Relaxed structures from a DFT study of AlF3 adsorbed on Rh(211)

They can include metastable forms and reference structures, such as a clean host or a free molecule. Learned potentials proposed many of the starting structures, and made any amorphous part.

A slab (AlF3Rh72), relaxed in rev-vdW-DF2 with the first 36 atoms held:
76
Lattice="10.4379 0 0 -2.0876 10.227 0 0 0 25" pbc="T T F"
Rh 9.394 0.852 6
Rh 7.307 2.557 6
Rh 5.219 4.261 6
Rh 3.131 5.966 6
Rh 1.044 7.67 6
Rh -1.044 9.375 6
Rh 3.479 0 6.778
Rh 1.392 1.704 6.778
Rh -0.696 3.409 6.778
Rh 7.654 5.114 6.778
Rh 5.567 6.818 6.778
Rh 3.479 8.523 6.778
Rh 5.915 0.852 7.556
Rh 3.827 2.557 7.556
Rh 1.74 4.261 7.556
Rh -0.348 5.966 7.556
Rh 8.002 7.67 7.556
Rh 5.915 9.375 7.556
Rh 0 0 8.334
Rh 8.35 1.704 8.334
Rh 6.263 3.409 8.334
Rh 4.175 5.114 8.334
Rh 2.088 6.818 8.334
Rh 0 8.523 8.334
Rh 2.436 0.852 9.112
Rh 0.348 2.557 9.112
Rh 8.698 4.261 9.112
Rh 6.611 5.966 9.112
Rh 4.523 7.67 9.112
Rh 2.436 9.375 9.112
Rh 6.959 0 9.89
Rh 4.871 1.704 9.89
Rh 2.783 3.409 9.89
Rh 0.696 5.114 9.89
Rh -1.392 6.818 9.89
Rh 6.959 8.523 9.89
Rh 9.384 0.84 10.65
Rh 5.21 4.245 10.648
Rh 1.029 7.658 10.648
Rh 7.297 2.542 10.653
Rh 3.117 5.948 10.656
Rh -1.056 9.362 10.653
Rh 1.372 1.682 11.395
Rh 9.724 3.385 11.395
Rh 7.636 5.092 11.391
Rh 5.537 6.794 11.411
Rh 3.461 8.489 11.411
Rh 1.374 10.205 11.391
Rh 5.911 0.852 12.173
Rh 3.817 2.564 12.184
Rh 1.734 4.255 12.193
Rh -0.339 5.957 12.184
Rh 8.003 7.666 12.173
Rh 5.92 9.381 12.171
Rh 0.002 0.005 13.035
Rh 8.355 1.707 13.035
Rh 6.261 3.413 13.031
Rh 0.004 8.522 13.031
Rh 4.171 5.113 13.054
Rh 2.088 6.813 13.055
Rh 2.426 0.833 13.685
Rh 0.347 2.555 13.695
Rh 8.682 4.248 13.685
Rh 6.612 5.953 13.692
Rh 4.542 7.693 13.732
Rh 2.423 9.373 13.692
Rh 4.845 1.649 14.406
Rh 8.997 6.781 14.406
Rh 6.953 8.497 14.408
Rh 4.847 10.216 14.408
Rh 2.772 3.334 14.453
Rh 0.625 5.087 14.454
Al 3.135 5.971 15.487
F 4.145 7.203 16.103
F 3.609 4.458 16.218
F 1.559 6.135 16.219

A slab (AlF3Rh72), relaxed in rev-vdW-DF2 with the first 36 atoms held:
76
Lattice="10.4379 0 0 -2.0876 10.227 0 0 0 25" pbc="T T F"
Rh 9.394 0.852 6
Rh 7.307 2.557 6
Rh 5.219 4.261 6
Rh 3.131 5.966 6
Rh 1.044 7.67 6
Rh -1.044 9.375 6
Rh 3.479 0 6.778
Rh 1.392 1.704 6.778
Rh -0.696 3.409 6.778
Rh 7.654 5.114 6.778
Rh 5.567 6.818 6.778
Rh 3.479 8.523 6.778
Rh 5.915 0.852 7.556
Rh 3.827 2.557 7.556
Rh 1.74 4.261 7.556
Rh -0.348 5.966 7.556
Rh 8.002 7.67 7.556
Rh 5.915 9.375 7.556
Rh 0 0 8.334
Rh 8.35 1.704 8.334
Rh 6.263 3.409 8.334
Rh 4.175 5.114 8.334
Rh 2.088 6.818 8.334
Rh 0 8.523 8.334
Rh 2.436 0.852 9.112
Rh 0.348 2.557 9.112
Rh 8.698 4.261 9.112
Rh 6.611 5.966 9.112
Rh 4.523 7.67 9.112
Rh 2.436 9.375 9.112
Rh 6.959 0 9.89
Rh 4.871 1.704 9.89
Rh 2.783 3.409 9.89
Rh 0.696 5.114 9.89
Rh -1.392 6.818 9.89
Rh 6.959 8.523 9.89
Rh 3.122 5.95 10.649
Rh 1.031 7.658 10.649
Rh 9.381 0.839 10.653
Rh 7.296 2.541 10.653
Rh 5.208 4.249 10.65
Rh -1.054 9.362 10.65
Rh 1.371 1.683 11.391
Rh 9.721 3.384 11.393
Rh 7.637 5.089 11.391
Rh 5.543 6.798 11.398
Rh 3.453 8.491 11.424
Rh 1.377 10.2 11.398
Rh 5.91 0.845 12.179
Rh 3.821 2.559 12.172
Rh 1.728 4.265 12.19
Rh -0.342 5.955 12.19
Rh 8.006 7.665 12.172
Rh 5.908 9.369 12.179
Rh -0.001 0.002 13.031
Rh 8.351 1.705 13.035
Rh 6.265 3.408 13.031
Rh 4.181 5.107 13.02
Rh -0.008 8.526 13.02
Rh 2.08 6.809 13.074
Rh 2.421 0.849 13.684
Rh 0.339 2.543 13.689
Rh 8.687 4.25 13.689
Rh 6.61 5.95 13.684
Rh 4.552 7.659 13.736
Rh 2.418 9.401 13.736
Rh 4.842 1.691 14.41
Rh 2.757 3.357 14.409
Rh 9 6.781 14.409
Rh 6.951 8.492 14.41
Rh 4.862 10.216 14.413
Rh 0.656 5.065 14.45
Al 2.362 7.155 15.567
F 4.004 6.978 16.02
F 1.856 8.726 16.02
F 1.412 5.985 16.418

A slab (AlF3Rh72), relaxed in rev-vdW-DF2 with the first 36 atoms held:
76
Lattice="10.4379 0 0 -2.0876 10.227 0 0 0 25" pbc="T T F"
Rh 9.394 0.852 6
Rh 7.307 2.557 6
Rh 5.219 4.261 6
Rh 3.131 5.966 6
Rh 1.044 7.67 6
Rh -1.044 9.375 6
Rh 3.479 0 6.778
Rh 1.392 1.704 6.778
Rh -0.696 3.409 6.778
Rh 7.654 5.114 6.778
Rh 5.567 6.818 6.778
Rh 3.479 8.523 6.778
Rh 5.915 0.852 7.556
Rh 3.827 2.557 7.556
Rh 1.74 4.261 7.556
Rh -0.348 5.966 7.556
Rh 8.002 7.67 7.556
Rh 5.915 9.375 7.556
Rh 0 0 8.334
Rh 8.35 1.704 8.334
Rh 6.263 3.409 8.334
Rh 4.175 5.114 8.334
Rh 2.088 6.818 8.334
Rh 0 8.523 8.334
Rh 2.436 0.852 9.112
Rh 0.348 2.557 9.112
Rh 8.698 4.261 9.112
Rh 6.611 5.966 9.112
Rh 4.523 7.67 9.112
Rh 2.436 9.375 9.112
Rh 6.959 0 9.89
Rh 4.871 1.704 9.89
Rh 2.783 3.409 9.89
Rh 0.696 5.114 9.89
Rh -1.392 6.818 9.89
Rh 6.959 8.523 9.89
Rh 9.382 0.841 10.658
Rh 7.298 2.547 10.657
Rh 5.21 4.247 10.658
Rh 3.121 5.95 10.656
Rh 1.03 7.654 10.661
Rh -1.057 9.361 10.656
Rh 1.371 1.685 11.394
Rh 9.727 3.385 11.391
Rh 7.634 5.094 11.391
Rh 5.553 6.794 11.394
Rh 3.459 8.5 11.392
Rh 1.373 10.203 11.392
Rh 5.915 0.853 12.178
Rh 3.825 2.555 12.176
Rh 1.728 4.267 12.188
Rh -0.355 5.957 12.217
Rh 8.01 7.659 12.188
Rh 5.914 9.372 12.176
Rh 0.002 0 13.038
Rh 8.349 1.71 13.045
Rh 6.268 3.409 13.045
Rh 4.175 5.116 13.038
Rh 2.085 6.818 13.034
Rh 0.001 8.52 13.034
Rh 2.432 0.835 13.688
Rh 0.342 2.533 13.686
Rh 8.685 4.245 13.731
Rh 6.588 5.955 13.686
Rh 4.507 7.663 13.688
Rh 2.429 9.366 13.69
Rh 4.836 1.661 14.416
Rh 2.769 3.352 14.406
Rh 0.711 5.056 14.445
Rh 8.987 6.821 14.445
Rh 6.906 8.496 14.406
Rh 4.836 10.184 14.416
Al 8.954 4.574 16.241
F 0.221 4.53 16.584
F 8.569 6.235 16.584
F 8.059 3.476 17.107

A slab (AlF3Rh72), relaxed in rev-vdW-DF2 with the first 36 atoms held:
76
Lattice="10.4379 0 0 -2.0876 10.227 0 0 0 25" pbc="T T F"
Rh 9.394 0.852 6
Rh 7.307 2.557 6
Rh 5.219 4.261 6
Rh 3.131 5.966 6
Rh 1.044 7.67 6
Rh -1.044 9.375 6
Rh 3.479 0 6.778
Rh 1.392 1.704 6.778
Rh -0.696 3.409 6.778
Rh 7.654 5.114 6.778
Rh 5.567 6.818 6.778
Rh 3.479 8.523 6.778
Rh 5.915 0.852 7.556
Rh 3.827 2.557 7.556
Rh 1.74 4.261 7.556
Rh -0.348 5.966 7.556
Rh 8.002 7.67 7.556
Rh 5.915 9.375 7.556
Rh 0 0 8.334
Rh 8.35 1.704 8.334
Rh 6.263 3.409 8.334
Rh 4.175 5.114 8.334
Rh 2.088 6.818 8.334
Rh 0 8.523 8.334
Rh 2.436 0.852 9.112
Rh 0.348 2.557 9.112
Rh 8.698 4.261 9.112
Rh 6.611 5.966 9.112
Rh 4.523 7.67 9.112
Rh 2.436 9.375 9.112
Rh 6.959 0 9.89
Rh 4.871 1.704 9.89
Rh 2.783 3.409 9.89
Rh 0.696 5.114 9.89
Rh -1.392 6.818 9.89
Rh 6.959 8.523 9.89
Rh 9.38 0.838 10.659
Rh 7.294 2.543 10.658
Rh 5.21 4.251 10.654
Rh 3.123 5.952 10.658
Rh 1.034 7.658 10.653
Rh -1.054 9.363 10.654
Rh 1.373 1.682 11.392
Rh 9.719 3.386 11.396
Rh 7.644 5.083 11.377
Rh 5.543 6.797 11.411
Rh 3.468 8.494 11.406
Rh 1.373 10.205 11.391
Rh 5.915 0.848 12.177
Rh 3.826 2.558 12.178
Rh 1.737 4.257 12.176
Rh -0.357 5.968 12.177
Rh 7.992 7.669 12.189
Rh 5.919 9.359 12.205
Rh 0.001 0.004 13.033
Rh 8.35 1.706 13.039
Rh 6.262 3.415 13.04
Rh 4.172 5.102 13.035
Rh 2.073 6.818 13.023
Rh -0.006 8.527 13.036
Rh 2.426 0.847 13.69
Rh 0.34 2.547 13.691
Rh 8.684 4.251 13.69
Rh 6.605 5.95 13.709
Rh 4.483 7.662 13.73
Rh 2.415 9.376 13.687
Rh 4.836 1.671 14.416
Rh 2.744 3.367 14.418
Rh 0.662 5.071 14.411
Rh 9.033 6.759 14.416
Rh 6.952 8.513 14.439
Rh 4.823 10.217 14.413
F 4.156 6.978 15.98
Al 5.779 6.403 16.064
F 6.697 7.794 16.579
F 5.97 5.074 17.045
